Relaxed crystal structures

CuBi3 (Pnma), relaxed in r2SCAN+rVV10:
{"group": "Pnma", "cell": {"a": 8.867, "b": 4.224, "c": 11.909}, "sites": [["Cu", "4c", 0.0804, 0.25, 0.5141], ["Bi", "4c", 0.2825, 0.25, 0.8922], ["Bi", "4c", 0.3561, 0.25, 0.6322], ["Bi", "4c", 0.4075, 0.25, 0.1823]]}

CuBi3 (P-3), relaxed in r2SCAN+rVV10:
{"group": "P-3", "cell": {"a": 4.432, "c": 41.31}, "sites": [["Cu", "6g", 0.3288, -0.0045, 0.0244], ["Bi", "2d", "2/3", "1/3", 0.0815], ["Bi", "2c", 0, 0, 0.1236], ["Bi", "2d", "1/3", "2/3", 0.18], ["Bi", "2d", "2/3", "1/3", 0.2212], ["Bi", "2c", 0, 0, 0.2798], ["Bi", "2d", "1/3", "2/3", 0.3203], ["Bi", "2d", "2/3", "1/3", 0.3798], ["Bi", "2c", 0, 0, 0.42], ["Bi", "2d", "1/3", "2/3", 0.4799]]}

CuBi3 (P-1), relaxed in r2SCAN+rVV10:
{"group": "P-1", "cell": {"a": 4.938, "b": 4.465, "c": 42.508, "alpha": 91.38, "beta": 92.64, "gamma": 89.99}, "sites": [["Cu", "2i", 0.0146, 0.8519, 0.0247], ["Cu", "2i", 0.5052, 0.8547, 0.0249], ["Cu", "2i", 0.2611, 0.3563, 0.0204], ["Cu", "2i", 0.7642, 0.3438, 0.0267], ["Bi", "2i", 0.4728, 1.0089, 0.5377], ["Bi", "2i", 0.0564, 0.5089, 0.5376], ["Bi", "2i", 0.0049, 0.5268, 0.6145], ["Bi", "2i", 0.5865, 1.0268, 0.6143], ["Bi", "2i", 0.532, 1.0442, 0.6891], ["Bi", "2i", 0.1176, 0.5443, 0.6892], ["Bi", "2i", 0.0678, 0.5574, 0.7675], ["Bi", "2i", 0.6461, 1.0572, 0.7672], ["Bi", "2i", 0.5922, 1.0778, 0.8401], ["Bi", "2i", 0.1754, 0.5786, 0.8405], ["Bi", "2i", 0.22, 0.294, 0.9193], ["Bi", "2i", 0.7299, 0.8461, 0.9208]]}

CuBi3 (P-1), relaxed in r2SCAN+rVV10:
{"group": "P-1", "cell": {"a": 4.933, "b": 4.461, "c": 106.982, "alpha": 90.06, "beta": 89.17, "gamma": 89.99}, "sites": [["Cu", "1a", 0, 0, 0], ["Cu", "1d", 0.5, 0, 0], ["Cu", "2i", 0.25, 0.5029, 0], ["Cu", "2i", -0.0084, 0.6813, 0.0192], ["Cu", "2i", 0.495, 0.6808, 0.0192], ["Cu", "2i", 0.2432, 0.1832, 0.0191], ["Cu", "2i", 0.7429, 0.1816, 0.0194], ["Cu", "2i", -0.0127, 0.3624, 0.0385], ["Cu", "2i", 0.4859, 0.3641, 0.0386], ["Cu", "2i", 0.2378, 0.8649, 0.0379], ["Cu", "2i", 0.7378, 0.8609, 0.0385], ["Bi", "2i", 0.7283, 0.1632, 0.061], ["Bi", "2i", 0.2224, 0.6036, 0.0607], ["Bi", "2i", 0.3807, 0.486, 0.0931], ["Bi", "2i", 0.7982, 0.9855, 0.0924], ["Bi", "2i", 0.2995, 0.4906, 0.1219], ["Bi", "2i", 0.8775, 0.9909, 0.1219], ["Bi", "2i", 0.3921, 0.4892, 0.1531], ["Bi", "2i", 0.808, 0.9887, 0.1523], ["Bi", "2i", 0.3158, 0.4906, 0.1825], ["Bi", "2i", 0.8966, 0.991, 0.1827], ["Bi", "2i", 0.4078, 0.4925, 0.2133], ["Bi", "2i", 0.8254, 0.9921, 0.2125], ["Bi", "2i", 0.3356, 0.4934, 0.2429], ["Bi", "2i", 0.9177, 0.9937, 0.2433], ["Bi", "2i", 0.4286, 0.4948, 0.2737], ["Bi", "2i", 0.8467, 0.9945, 0.2729], ["Bi", "2i", 0.3597, 0.4955, 0.3032], ["Bi", "2i", 0.9417, 0.9958, 0.3038], ["Bi", "2i", 0.4549, 0.4966, 0.3341], ["Bi", "2i", 0.8729, 0.9963, 0.3334], ["Bi", "2i", 0.3872, 0.4971, 0.3636], ["Bi", "2i", 0.969, 0.9974, 0.3643], ["Bi", "2i", 0.4846, 0.4981, 0.3946], ["Bi", "2i", 0.9026, 0.9978, 0.3938], ["Bi", "2i", 0.4181, 0.4984, 0.424], ["Bi", "2i", -0.0001, 0.9987, 0.4248], ["Bi", "2i", 0.5163, 0.4993, 0.455], ["Bi", "2i", 0.9344, 0.999, 0.4543], ["Bi", "2i", 0.4509, 0.4996, 0.4845], ["Bi", "2i", 0.0327, 0.9998, 0.4853]]}

CuBi3 (Pmna), relaxed in r2SCAN+rVV10:
{"group": "Pmna", "cell": {"a": 4.66, "b": 63.535, "c": 4.827}, "sites": [["Cu", "2a", 0, 0, 0], ["Cu", "2b", 0.5, 0, 0], ["Cu", "4g", 0.25, 0.0304, 0.25], ["Cu", "4g", 0.25, 0.9701, 0.25], ["Bi", "4h", 0, 0.0668, 0.9862], ["Bi", "4h", 0, 0.1211, 0.043], ["Bi", "4h", 0, 0.1703, 0.9589], ["Bi", "4h", 0, 0.2217, 0.0441], ["Bi", "4h", 0, 0.272, 0.9574], ["Bi", "4h", 0, 0.3228, 0.0434], ["Bi", "4h", 0, 0.3734, 0.9568], ["Bi", "4h", 0, 0.424, 0.0431], ["Bi", "4h", 0, 0.4747, 0.9568]]}

CuBi3 (Cmce), relaxed in r2SCAN+rVV10:
{"group": "Cmce", "cell": {"a": 19.5, "b": 6.71, "c": 6.728}, "sites": [["Cu", "8d", 0.1144, 0, 0], ["Bi", "8f", 0, 0.2688, 0.4643], ["Bi", "16g", 0.173, 0.3381, 0.1733]]}

CuPb3 (Cmce), no spin, relaxed in r2SCAN+rVV10:
{"group": "Cmce", "cell": {"a": 18.106, "b": 6.648, "c": 6.753}, "sites": [["Cu", "8d", 0.0787, 0, 0], ["Pb", "8f", 0, 0.1642, 0.3334], ["Pb", "16g", 0.1657, 0.316, 0.1721]]}

CuBi3 (P21/c), relaxed in r2SCAN+rVV10:
{"group": "P2_1/c", "cell": {"a": 85.428, "b": 4.949, "c": 4.447, "beta": 91.4}, "sites": [["Cu", "4e", 0.0119, 0.123, 0.4149], ["Cu", "4e", 0.0122, 0.6248, 0.4238], ["Cu", "4e", 0.0355, 0.1319, 0.7553], ["Cu", "4e", 0.0365, 0.629, 0.7567], ["Bi", "4e", 0.0643, 0.5224, 0.0802], ["Bi", "4e", 0.1041, 0.5413, 0.8268], ["Bi", "4e", 0.1404, 0.0392, 0.3452], ["Bi", "4e", 0.1792, 0.5427, 0.8557], ["Bi", "4e", 0.2165, 0.0408, 0.3725], ["Bi", "4e", 0.2545, 0.5418, 0.8892], ["Bi", "4e", 0.2922, 0.0416, 0.4064], ["Bi", "4e", 0.3301, 0.5416, 0.9232], ["Bi", "4e", 0.3677, 0.0416, 0.4403], ["Bi", "4e", 0.4056, 0.5418, 0.9573], ["Bi", "4e", 0.4433, 0.0416, 0.4743], ["Bi", "4e", 0.4811, 0.5417, 0.9916]]}
